Relaxed structures: Cmcm CaAg(001) on P4/nmm SnO(001)

2 cells of CaAg(001) on 3 of SnO(001), with [100] along [100]; the film is strained by +1.0% and −4.6% in the plane and +1.8% along its normal. The learned potential PET-MAD placed the film on the substrate, for up to three pairs of terminations. DFT then relaxed up to 6 Å on each side of the interface, with the rest of the substrate held and the rest of the film rigid, and the same atoms of each slab alone.

The interface (10 Ag, 10 Ca, 30 O and 30 Sn atoms), relaxed in r2SCAN+rVV10:
80
Lattice="3.7972 0 0 0 11.3917 0 0 0 48" pbc="T T F"
Sn 3.792 1.901 7.234
Sn 3.792 5.698 7.234
Sn 3.792 9.496 7.234
O 3.792 0.003 8.396
O 1.893 1.902 8.396
O 3.792 3.801 8.396
O 1.893 5.699 8.396
O 3.792 7.598 8.396
O 1.893 9.496 8.396
Sn 1.894 0.003 9.548
Sn 1.894 3.8 9.548
Sn 1.894 7.598 9.548
Sn 0 1.899 12.14
Sn 0 5.696 12.14
Sn 0 9.493 12.14
O 0 0 13.291
O 1.899 1.899 13.291
O 0 3.797 13.291
O 1.899 5.696 13.291
O 0 7.594 13.291
O 1.899 9.493 13.291
Sn 1.899 0 14.443
Sn 1.899 3.797 14.443
Sn 1.899 7.594 14.443
Sn 0 1.899 16.91
Sn 0 5.696 16.91
Sn 0 9.493 16.91
O 0 0 18.062
O 1.899 1.899 18.062
O 0 3.797 18.062
O 1.899 5.696 18.062
O 0 7.594 18.062
O 1.899 9.493 18.062
Sn 1.899 0 19.214
Sn 1.899 3.797 19.214
Sn 1.899 7.594 19.214
Sn 0 1.899 21.681
Sn 0 5.696 21.681
Sn 0 9.493 21.681
O 0 0 22.833
O 1.899 1.899 22.833
O 0 3.797 22.833
O 1.899 5.696 22.833
O 0 7.594 22.833
O 1.899 9.493 22.833
Sn 1.899 0 23.985
Sn 1.899 3.797 23.985
Sn 1.899 7.594 23.985
Sn 0.003 9.459 26.449
Sn 0.002 1.891 26.47
Sn 0.003 5.726 26.518
O 0.001 0.016 27.623
O 1.9 1.892 27.635
O 0.003 7.592 27.621
O 1.901 9.502 27.56
O 0.003 3.779 27.678
O 1.902 5.697 27.697
Sn 1.899 11.373 28.734
Sn 1.902 3.775 28.775
Sn 1.901 7.608 28.856
Ag 0.005 7.143 31.221
Ag 1.904 1.468 31.284
Ca 0.005 3.946 31.524
Ca 1.904 9.632 31.504
Ca 0.005 0.742 33.729
Ag 1.904 3.159 33.739
Ca 1.904 6.441 33.698
Ag 0.005 8.883 33.734
Ag 1.903 1.514 36.079
Ca 0.007 4.006 36.079
Ag 0.004 7.21 36.079
Ca 1.905 9.701 36.079
Ca 0.006 0.736 38.43
Ag 1.906 3.238 38.431
Ca 1.905 6.432 38.43
Ag 0.008 8.934 38.431
Ag 1.903 1.441 40.707
Ca 0.005 3.953 40.74
Ag 0.004 7.137 40.707
Ca 1.904 9.648 40.74

The strained slab of Cmcm CaAg(001) alone (10 Ag and 10 Ca atoms), relaxed in r2SCAN+rVV10:
20
Lattice="3.7972 0 0 0 11.3917 0 0 0 22.4" pbc="T T F"
Ca 0.009 3.91 6.529
Ca 1.903 9.606 6.531
Ag 1.907 1.416 6.559
Ag 0.003 7.112 6.558
Ca 0.006 0.71 8.846
Ag 1.906 3.195 8.836
Ca 1.902 6.404 8.845
Ag 0.005 8.889 8.837
Ag 1.902 1.493 11.205
Ca 0.006 3.985 11.205
Ag 0.004 7.189 11.205
Ca 1.905 9.681 11.205
Ca 0.005 0.716 13.556
Ag 1.905 3.217 13.557
Ca 1.904 6.412 13.556
Ag 0.007 8.913 13.557
Ag 1.902 1.421 15.832
Ag 0.003 7.116 15.832
Ca 0.005 3.932 15.866
Ca 1.903 9.628 15.866
